Relaxed structures: Fm-3m HfN(100) on Pnma Co2Si(100)

5 cells of HfN(100) on 2 of Co2Si(100), with [031] along [001]; the film is strained by +2.5% and −2.2% in the plane and +0.2% along its normal. The learned potential PET-MAD placed the film on the substrate, for up to three pairs of terminations. DFT then relaxed up to 6 Å on each side of the interface, with the rest of the substrate held and the rest of the film rigid, and the same atoms of each slab alone.

The interface (40 Co, 30 Hf, 30 N and 20 Si atoms), relaxed in r2SCAN+rVV10:
120
Lattice="0 6.9824 0 -7.3186 0 0 0 0 38.4" pbc="T T F"
Co -6.405 0.477 7.105
Co -2.746 0.477 7.105
Si -6.402 2.716 7.232
Si -2.743 2.716 7.232
Si -4.576 6.288 7.692
Si -0.916 6.288 7.692
Co -4.572 3.939 7.84
Co -0.913 3.939 7.84
Co -4.575 1.61 8.342
Co -0.915 1.61 8.342
Co -6.405 5.402 8.687
Co -2.745 5.402 8.687
Si -6.403 0.704 9.447
Si -2.744 0.704 9.447
Co -6.404 3.042 9.454
Co -2.745 3.042 9.454
Si -4.573 4.23 10.053
Si -0.914 4.23 10.053
Co -4.575 6.541 10.091
Co -0.916 6.541 10.091
Co -4.574 1.945 10.763
Co -0.915 1.945 10.763
Co -6.404 5.035 11.123
Co -2.745 5.035 11.123
Co -6.404 0.446 11.742
Co -2.745 0.446 11.742
Si -6.403 2.755 11.892
Si -2.744 2.755 11.892
Si -4.574 6.244 12.374
Si -0.915 6.244 12.374
Co -4.574 3.944 12.501
Co -0.915 3.944 12.501
Co -4.575 1.524 13.16
Co -0.905 1.521 13.155
Co -2.74 5.443 13.511
Co -6.401 5.452 13.515
Co -6.397 3.03 14.143
Co -2.739 3.028 14.177
Si -6.402 0.746 14.295
Si -2.737 0.746 14.253
Si -0.89 4.215 14.745
Si -4.578 4.184 14.793
Co -4.562 6.533 14.852
Co -0.919 6.535 14.861
Co -4.594 1.957 15.618
Co -0.885 1.978 15.601
Co -2.741 4.991 15.869
Co -6.361 5.05 15.878
Co -6.424 0.432 16.524
Co -2.758 0.446 16.466
Si -2.735 2.748 16.895
Si -6.374 2.558 17.112
Co -0.775 3.983 17.093
Si -4.512 6.103 17.103
Si -1.027 6.331 17.127
Co -4.632 3.87 17.243
Co -4.453 1.272 17.963
Co -0.986 1.634 18.036
Co -2.664 4.956 18.204
Co -6.511 5.636 18.165
Hf -6.251 1.224 19.765
Hf -3.341 2.682 19.755
Hf -0.367 3.999 19.774
Hf -1.88 6.835 19.808
Hf -4.754 5.403 19.876
N -4.053 0.584 19.97
N -1.154 1.929 19.986
N -6.967 6.105 20.046
N -5.55 3.325 20.143
N -2.558 4.728 20.089
N -6.258 1.229 22.131
N -3.316 2.634 22.128
N -0.4 4.024 22.145
N -1.859 6.83 22.119
Hf -4.064 0.559 22.198
Hf -1.124 1.935 22.176
Hf -5.513 3.324 22.235
Hf -2.585 4.728 22.206
N -4.786 5.435 22.156
Hf -6.978 6.115 22.195
Hf -6.244 1.233 24.449
Hf -1.863 6.827 24.445
N -4.051 0.537 24.48
N -1.127 1.934 24.469
Hf -3.329 2.634 24.453
N -5.525 3.33 24.515
Hf -0.395 4.026 24.458
N -2.587 4.727 24.488
Hf -4.783 5.426 24.452
N -6.985 6.125 24.482
Hf -4.055 0.538 26.731
N -6.25 1.236 26.731
Hf -1.128 1.934 26.731
N -3.323 2.632 26.731
Hf -5.519 3.331 26.731
N -0.396 4.029 26.731
Hf -2.591 4.727 26.731
N -4.787 5.425 26.731
Hf -6.982 6.124 26.731
N -1.859 6.822 26.731
N -4.052 0.537 29.003
Hf -6.248 1.235 28.981
N -1.125 1.934 29.003
Hf -3.321 2.631 28.981
N -5.516 3.33 29.003
Hf -0.393 4.028 28.981
N -2.589 4.727 29.003
Hf -4.785 5.424 28.981
N -6.98 6.123 29.003
Hf -1.857 6.821 28.981
Hf -4.05 0.538 31.139
Hf -1.123 1.935 31.139
Hf -5.514 3.331 31.139
Hf -2.587 4.728 31.139
Hf -6.978 6.124 31.139
N -6.246 1.237 31.339
N -3.318 2.634 31.339
N -0.391 4.03 31.339
N -4.782 5.427 31.339
N -1.855 6.823 31.339

The strained slab of Fm-3m HfN(100) alone (30 Hf and 30 N atoms), relaxed in r2SCAN+rVV10:
60
Lattice="0 6.9824 0 -7.3186 0 0 0 0 25.6" pbc="T T F"
N -4.014 0.543 7.115
N -1.087 1.94 7.115
N -5.478 3.336 7.115
N -2.55 4.733 7.115
N -6.941 6.129 7.115
Hf -6.21 1.242 7.262
Hf -3.282 2.638 7.262
Hf -0.355 4.034 7.262
Hf -4.746 5.431 7.262
Hf -1.818 6.827 7.262
N -6.209 1.242 9.353
N -3.281 2.638 9.353
N -0.354 4.035 9.353
N -4.745 5.431 9.353
N -1.818 6.828 9.353
Hf -4.013 0.544 9.473
Hf -1.086 1.94 9.473
Hf -5.477 3.337 9.473
Hf -2.55 4.733 9.473
Hf -6.941 6.13 9.473
Hf -6.208 1.242 11.625
Hf -3.281 2.639 11.625
Hf -0.353 4.035 11.625
Hf -4.745 5.432 11.625
Hf -1.817 6.828 11.625
N -4.013 0.544 11.735
N -1.085 1.941 11.735
N -5.476 3.337 11.735
N -2.549 4.733 11.735
N -6.94 6.13 11.735
Hf -4.013 0.544 13.923
N -6.208 1.242 13.923
Hf -1.085 1.941 13.923
N -3.281 2.639 13.923
Hf -5.476 3.337 13.923
N -0.353 4.035 13.923
Hf -2.549 4.734 13.923
N -4.744 5.432 13.923
Hf -6.94 6.13 13.923
N -1.817 6.828 13.923
N -4.01 0.543 16.195
Hf -6.206 1.241 16.173
N -1.083 1.94 16.195
Hf -3.278 2.638 16.173
N -5.474 3.336 16.195
Hf -0.351 4.034 16.173
N -2.546 4.733 16.195
Hf -4.742 5.431 16.173
N -6.937 6.129 16.195
Hf -1.815 6.827 16.173
Hf -4.008 0.545 18.331
Hf -1.081 1.941 18.331
Hf -5.472 3.338 18.331
Hf -2.544 4.734 18.331
Hf -6.935 6.131 18.331
N -6.203 1.244 18.531
N -3.276 2.64 18.531
N -0.349 4.036 18.531
N -4.74 5.433 18.531
N -1.812 6.829 18.531

The interface (40 Co, 30 Hf, 30 N and 20 Si atoms), relaxed in r2SCAN+rVV10:
120
Lattice="0 6.9824 0 -7.3186 0 0 0 0 38.4" pbc="T T F"
Co -6.401 5.004 6.936
Co -2.742 5.004 6.936
Co -6.402 0.459 7.508
Co -2.743 0.459 7.508
Si -6.403 2.738 7.514
Si -2.744 2.738 7.514
Si -4.572 6.22 7.849
Si -0.913 6.22 7.849
Co -4.573 3.953 8.201
Co -0.914 3.953 8.201
Co -4.573 1.607 8.683
Co -0.914 1.607 8.683
Co -6.403 5.461 9.147
Co -2.744 5.461 9.147
Co -6.404 3.062 9.802
Co -2.745 3.062 9.802
Si -6.402 0.756 9.859
Si -2.743 0.756 9.859
Si -4.574 4.227 10.438
Si -0.914 4.227 10.438
Co -4.574 6.537 10.468
Co -0.915 6.537 10.468
Co -4.575 1.944 11.126
Co -0.915 1.944 11.126
Co -6.404 5.034 11.521
Co -2.744 5.034 11.521
Co -6.404 0.453 12.133
Co -2.744 0.453 12.133
Si -6.404 2.753 12.261
Si -2.744 2.753 12.261
Si -4.574 6.244 12.753
Si -0.915 6.244 12.753
Co -4.576 3.95 12.871
Co -0.915 3.943 12.888
Co -4.566 1.538 13.496
Co -0.923 1.531 13.532
Co -6.399 5.443 13.922
Co -2.739 5.45 13.915
Co -2.753 3.042 14.547
Si -6.388 0.74 14.579
Co -6.413 3.032 14.553
Si -2.75 0.757 14.658
Si -4.579 4.233 15.111
Si -0.935 4.226 15.154
Co -4.547 6.52 15.239
Co -0.919 6.558 15.222
Co -4.604 1.96 15.903
Co -0.938 2.023 16.015
Co -6.488 5.007 16.321
Co -2.73 5.052 16.345
Co -6.348 0.393 16.752
Co -2.683 0.503 16.912
Si -2.814 2.763 17.132
Si -6.482 2.754 17.172
Si -0.913 6.02 17.392
Co -4.628 4.04 17.467
Si -4.512 6.332 17.494
Co -1.073 3.788 18.108
Co -4.626 1.692 18.288
Co -0.537 1.059 18.365
Hf -3.872 4.345 19.804
Hf -2.472 1.497 19.926
Hf -6.739 2.964 19.98
Hf -5.394 0.088 20.081
N -1.697 3.646 20.106
Hf -0.961 5.741 20.07
N -0.235 0.861 20.243
N -4.615 2.217 20.192
N -6.087 5.033 20.261
N -3.133 6.374 20.26
N -5.35 0.134 22.324
N -2.431 1.535 22.281
N -6.815 2.933 22.301
Hf -1.695 3.621 22.344
N -3.878 4.316 22.308
N -0.959 5.716 22.328
Hf -0.24 0.845 22.375
Hf -4.607 2.239 22.36
Hf -6.061 5.01 22.415
Hf -3.162 6.41 22.4
Hf -5.345 0.133 24.623
Hf -2.432 1.536 24.618
Hf -6.809 2.932 24.62
N -1.692 3.625 24.641
Hf -3.884 4.322 24.628
Hf -0.968 5.718 24.622
N -0.23 0.835 24.66
N -4.62 2.232 24.651
N -6.088 5.024 24.686
N -3.153 6.416 24.68
N -5.352 0.136 26.904
Hf -0.229 0.834 26.904
N -2.425 1.532 26.904
Hf -4.62 2.231 26.904
N -6.816 2.929 26.904
Hf -1.693 3.627 26.904
N -3.889 4.325 26.904
Hf -6.084 5.024 26.904
N -0.961 5.722 26.904
Hf -3.157 6.42 26.904
Hf -5.35 0.135 29.154
N -0.227 0.834 29.175
Hf -2.423 1.531 29.154
N -4.618 2.23 29.175
Hf -6.814 2.928 29.154
N -1.69 3.627 29.175
Hf -3.886 4.324 29.154
N -6.082 5.023 29.175
Hf -0.959 5.721 29.154
N -3.154 6.419 29.175
Hf -0.225 0.835 31.312
Hf -4.616 2.231 31.312
Hf -1.688 3.628 31.312
Hf -6.08 5.024 31.312
Hf -3.152 6.421 31.312
N -5.348 0.137 31.512
N -2.42 1.534 31.512
N -6.811 2.93 31.512
N -3.884 4.327 31.512
N -0.957 5.723 31.512

The interface (40 Co, 30 Hf, 30 N and 20 Si atoms), relaxed in r2SCAN+rVV10:
120
Lattice="0 6.9824 0 -7.3186 0 0 0 0 38.4" pbc="T T F"
Co -4.568 1.783 6.943
Co -0.908 1.783 6.943
Co -6.397 5.115 7.264
Co -2.738 5.115 7.264
Si -6.4 2.857 7.797
Si -2.74 2.857 7.797
Co -6.402 0.519 8.016
Co -2.743 0.519 8.016
Si -4.572 6.232 8.136
Si -0.913 6.232 8.136
Co -4.571 3.977 8.555
Co -0.912 3.977 8.555
Co -4.573 1.551 9.223
Co -0.913 1.551 9.223
Co -6.407 5.492 9.547
Co -2.747 5.492 9.547
Co -6.405 3.064 10.159
Co -2.745 3.064 10.159
Si -6.403 0.76 10.361
Si -2.744 0.76 10.361
Si -4.574 4.223 10.82
Si -0.915 4.223 10.82
Co -4.575 6.527 10.925
Co -0.916 6.527 10.925
Co -4.575 1.975 11.583
Co -0.916 1.975 11.583
Co -6.406 5.023 11.94
Co -2.746 5.023 11.94
Co -6.404 0.453 12.581
Co -2.744 0.453 12.581
Si -6.404 2.753 12.708
Si -2.744 2.753 12.708
Si -4.579 6.226 13.125
Si -0.912 6.243 13.155
Co -4.586 3.935 13.368
Co -0.905 3.931 13.357
Co -4.612 1.536 13.977
Co -0.875 1.534 13.986
Co -2.728 5.404 14.28
Co -6.418 5.455 14.316
Si -2.735 0.797 15.02
Co -6.404 3.04 15.012
Co -2.755 3.056 15.055
Si -6.405 0.714 15.321
Co -4.501 6.505 15.442
Co -0.976 6.53 15.534
Si -4.603 4.2 15.702
Si -0.908 4.199 15.687
Co -4.645 1.905 16.508
Co -0.83 1.917 16.517
Co -2.746 5.125 16.73
Co -6.436 5.311 16.758
Co -2.723 0.545 17.305
Si -6.362 2.984 17.364
Si -2.803 2.893 17.468
Si -4.652 6.466 17.547
Si -0.964 6.254 17.715
Co -6.418 0.704 18.217
Co -0.898 3.939 18.181
Co -4.629 4.251 18.197
Hf -1.276 1.381 19.65
Hf -5.582 2.718 20.027
Hf -2.674 4.183 20.016
Hf -6.985 5.554 19.967
Hf -4.053 6.979 20.048
N -0.473 3.447 20.139
N -6.326 0.67 20.17
N -4.85 4.844 20.16
N -3.391 2.049 20.251
N -1.938 6.307 20.265
Hf -6.339 0.67 22.335
N -1.185 1.375 22.315
N -5.593 2.759 22.295
Hf -0.487 3.458 22.332
N -2.65 4.168 22.301
N -7.03 5.552 22.271
N -4.117 6.952 22.319
Hf -3.363 2.061 22.396
Hf -4.838 4.845 22.359
Hf -1.899 6.276 22.384
N -6.309 0.668 24.631
Hf -1.188 1.37 24.625
Hf -5.58 2.76 24.603
N -0.45 3.457 24.632
Hf -2.647 4.158 24.609
N -4.85 4.86 24.64
Hf -7.049 5.557 24.604
Hf -4.11 6.953 24.608
N -3.381 2.064 24.672
N -1.92 6.256 24.67
Hf -6.31 0.668 26.892
N -1.187 1.366 26.892
Hf -3.383 2.064 26.892
N -5.578 2.762 26.892
Hf -0.455 3.461 26.892
N -2.651 4.159 26.892
Hf -4.846 4.857 26.892
N -7.042 5.555 26.892
Hf -1.919 6.254 26.892
N -4.115 6.952 26.892
Hf -1.185 1.365 29.142
Hf -5.576 2.761 29.142
Hf -2.649 4.157 29.142
Hf -7.04 5.554 29.142
Hf -4.112 6.951 29.142
N -6.308 0.667 29.163
N -3.38 2.063 29.163
N -0.453 3.46 29.163
N -4.844 4.856 29.163
N -1.916 6.253 29.163
Hf -6.306 0.668 31.3
Hf -3.378 2.065 31.3
Hf -0.451 3.461 31.3
Hf -4.842 4.858 31.3
Hf -1.915 6.254 31.3
N -1.182 1.367 31.5
N -5.574 2.764 31.5
N -2.646 4.16 31.5
N -7.037 5.556 31.5
N -4.11 6.953 31.5
